Relaxed structures: I4/mmm SrO2(001) on I4/mmm BaO2(001)

5 cells of SrO2(001) on 4 of BaO2(001), with [2-10] along [100]; the film is strained by −4.0% and −4.0% in the plane and +2.6% along its normal. The learned potential PET-MAD placed the film on the substrate, for up to three pairs of terminations. DFT then relaxed up to 6 Å on each side of the interface, with the rest of the substrate held and the rest of the film rigid, and the same atoms of each slab alone.

The interface (24 Ba, 108 O and 30 Sr atoms), relaxed in r2SCAN+rVV10:
162
Lattice="7.5807 0 0 0 7.5807 0 0 0 53.76" pbc="T T F"
O 3.787 3.781 7.215
O 7.577 3.781 7.215
O 3.787 7.572 7.215
O 7.577 7.572 7.215
Ba 1.89 1.881 7.973
Ba 5.68 1.881 7.973
Ba 1.89 5.672 7.973
Ba 5.68 5.672 7.973
O 3.784 3.783 8.709
O 7.574 3.783 8.709
O 3.784 7.573 8.709
O 7.574 7.573 8.709
O 1.892 1.896 10.612
O 5.683 1.896 10.612
O 1.892 5.687 10.612
O 5.683 5.687 10.612
Ba 3.787 3.784 11.353
Ba 7.577 3.784 11.353
Ba 3.787 7.574 11.353
Ba 7.577 7.574 11.353
O 1.895 1.895 12.09
O 5.686 1.895 12.09
O 1.895 5.686 12.09
O 5.686 5.686 12.09
O 0 0 14.007
O 3.79 0 14.007
O 0 3.79 14.007
O 3.79 3.79 14.007
Ba 1.895 1.895 14.752
Ba 5.686 1.895 14.752
Ba 1.895 5.686 14.752
Ba 5.686 5.686 14.752
O 0 0 15.497
O 3.79 0 15.497
O 0 3.79 15.497
O 3.79 3.79 15.497
O 1.895 1.895 17.413
O 5.686 1.895 17.413
O 1.895 5.686 17.413
O 5.686 5.686 17.413
Ba 0 0 18.158
Ba 3.79 0 18.158
Ba 0 3.79 18.158
Ba 3.79 3.79 18.158
O 1.895 1.895 18.903
O 5.686 1.895 18.903
O 1.895 5.686 18.903
O 5.686 5.686 18.903
O 0 0 20.82
O 3.79 0 20.82
O 0 3.79 20.82
O 3.79 3.79 20.82
Ba 1.899 1.896 21.563
Ba 5.684 1.897 21.564
Ba 1.898 5.68 21.563
Ba 5.682 5.681 21.563
O 0 0.002 22.301
O 3.792 0.002 22.3
O 0.001 3.79 22.3
O 3.791 3.79 22.301
O 1.944 1.865 24.222
O 5.716 1.947 24.225
O 1.867 5.642 24.215
O 5.639 5.715 24.219
Ba 0.002 0.001 24.939
Ba -0.001 3.793 24.941
Ba 3.794 7.578 24.941
Ba 3.787 3.788 24.984
O 1.898 1.888 25.711
O 5.693 1.898 25.714
O 1.889 5.683 25.704
O 5.682 5.692 25.707
O 3.757 3.76 27.861
O 5.286 0.694 27.959
O 0.703 2.229 27.963
O 6.823 5.282 27.966
O 2.232 6.814 27.97
Sr 2.974 1.494 28.682
Sr 6.023 2.969 28.671
Sr 1.499 4.54 28.705
Sr 4.545 6.019 28.691
Sr 7.549 7.544 28.904
O 3.765 3.754 29.368
O 5.233 0.706 29.469
O 0.705 2.278 29.473
O 6.811 5.226 29.475
O 2.286 6.811 29.479
O 2.995 1.494 31.364
O 6.023 2.993 31.363
O 1.496 4.521 31.364
O 4.523 6.021 31.364
O 7.548 7.546 31.375
Sr 5.266 0.725 32.107
Sr 0.726 2.249 32.108
Sr 3.76 3.756 32.123
Sr 6.792 5.263 32.11
Sr 2.253 6.79 32.109
O 3.002 1.482 32.861
O 6.034 2.998 32.861
O 1.485 4.514 32.861
O 4.518 6.03 32.861
O 7.55 7.547 32.861
O 5.276 0.724 34.762
O 0.728 2.24 34.762
O 3.76 3.756 34.762
O 6.792 5.273 34.762
O 2.244 6.789 34.762
Sr 3.002 1.483 35.516
Sr 6.034 2.999 35.516
Sr 1.486 4.515 35.516
Sr 4.518 6.031 35.516
Sr 7.55 7.548 35.516
O 5.276 0.724 36.269
O 0.727 2.24 36.269
O 3.76 3.756 36.269
O 6.792 5.272 36.269
O 2.243 6.789 36.269
O 3.002 1.482 38.17
O 6.034 2.998 38.17
O 1.486 4.514 38.17
O 4.518 6.031 38.17
O 7.55 7.547 38.17
Sr 5.276 0.725 38.924
Sr 0.728 2.241 38.924
Sr 3.76 3.757 38.924
Sr 6.792 5.273 38.924
Sr 2.244 6.789 38.924
O 3.002 1.482 39.677
O 6.034 2.998 39.677
O 1.485 4.514 39.677
O 4.518 6.03 39.677
O 7.55 7.547 39.677
O 5.276 0.724 41.578
O 0.728 2.24 41.578
O 3.76 3.756 41.578
O 6.792 5.273 41.578
O 2.244 6.789 41.578
Sr 2.997 1.483 42.322
Sr 6.029 2.999 42.322
Sr 1.48 4.515 42.322
Sr 4.513 6.031 42.322
Sr 7.545 7.547 42.322
O 5.272 0.726 43.076
O 0.723 2.242 43.076
O 3.756 3.758 43.076
O 6.788 5.274 43.076
O 2.24 6.79 43.076
O 3.006 1.476 44.994
O 6.038 2.992 44.994
O 1.489 4.508 44.994
O 4.522 6.024 44.994
O 7.554 7.54 44.994
Sr 5.279 0.717 45.712
Sr 0.73 2.233 45.712
Sr 3.763 3.749 45.712
Sr 6.795 5.265 45.712
Sr 2.247 6.781 45.712
O 3.004 1.474 46.507
O 6.036 2.99 46.507
O 1.488 4.506 46.507
O 4.52 6.022 46.507
O 7.552 7.538 46.507

The strained slab of I4/mmm SrO2(001) alone (60 O and 30 Sr atoms), relaxed in r2SCAN+rVV10:
90
Lattice="7.5807 0 0 0 7.5807 0 0 0 32" pbc="T T F"
O 5.276 0.721 6.734
O 0.728 2.237 6.734
O 3.76 3.753 6.734
O 6.792 5.27 6.734
O 2.244 6.786 6.734
Sr 3.002 1.479 7.532
Sr 6.034 2.995 7.532
Sr 1.486 4.511 7.532
Sr 4.518 6.028 7.532
Sr 7.551 7.544 7.531
O 5.276 0.721 8.241
O 0.728 2.237 8.241
O 3.76 3.753 8.241
O 6.792 5.269 8.241
O 2.244 6.786 8.241
O 3.001 1.483 10.148
O 6.033 2.999 10.148
O 1.485 4.515 10.148
O 4.517 6.032 10.148
O 7.55 7.548 10.148
Sr 5.276 0.725 10.89
Sr 0.727 2.241 10.89
Sr 3.76 3.757 10.89
Sr 6.792 5.273 10.89
Sr 2.243 6.79 10.89
O 3.002 1.483 11.642
O 6.034 2.999 11.642
O 1.486 4.515 11.642
O 4.518 6.031 11.642
O 7.55 7.547 11.642
O 5.276 0.725 13.543
O 0.728 2.241 13.543
O 3.76 3.757 13.543
O 6.792 5.273 13.543
O 2.244 6.789 13.543
Sr 3.002 1.484 14.297
Sr 6.035 3 14.297
Sr 1.486 4.516 14.297
Sr 4.518 6.032 14.297
Sr 7.551 7.548 14.297
O 5.276 0.725 15.05
O 0.728 2.241 15.05
O 3.76 3.757 15.05
O 6.792 5.273 15.05
O 2.244 6.789 15.05
O 3.002 1.483 16.951
O 6.034 2.999 16.951
O 1.486 4.515 16.951
O 4.518 6.031 16.951
O 7.55 7.548 16.951
Sr 5.276 0.726 17.705
Sr 0.728 2.242 17.705
Sr 3.76 3.758 17.705
Sr 6.793 5.274 17.705
Sr 2.244 6.79 17.705
O 3.002 1.483 18.457
O 6.034 2.999 18.457
O 1.486 4.515 18.457
O 4.518 6.031 18.457
O 7.55 7.547 18.457
O 5.276 0.725 20.358
O 0.728 2.241 20.358
O 3.76 3.757 20.358
O 6.792 5.273 20.358
O 2.244 6.789 20.358
Sr 2.997 1.483 21.103
Sr 6.029 3 21.103
Sr 1.481 4.516 21.103
Sr 4.513 6.032 21.103
Sr 7.545 7.548 21.103
O 5.272 0.726 21.857
O 0.724 2.242 21.857
O 3.756 3.759 21.857
O 6.788 5.275 21.857
O 2.24 6.791 21.857
O 3.006 1.477 23.775
O 6.038 2.993 23.775
O 1.49 4.509 23.775
O 4.522 6.025 23.775
O 7.554 7.541 23.775
Sr 5.279 0.717 24.492
Sr 0.731 2.233 24.492
Sr 3.763 3.749 24.492
Sr 6.795 5.266 24.492
Sr 2.247 6.782 24.492
O 3.004 1.474 25.288
O 6.036 2.991 25.288
O 1.488 4.507 25.288
O 4.52 6.023 25.288
O 7.553 7.539 25.288
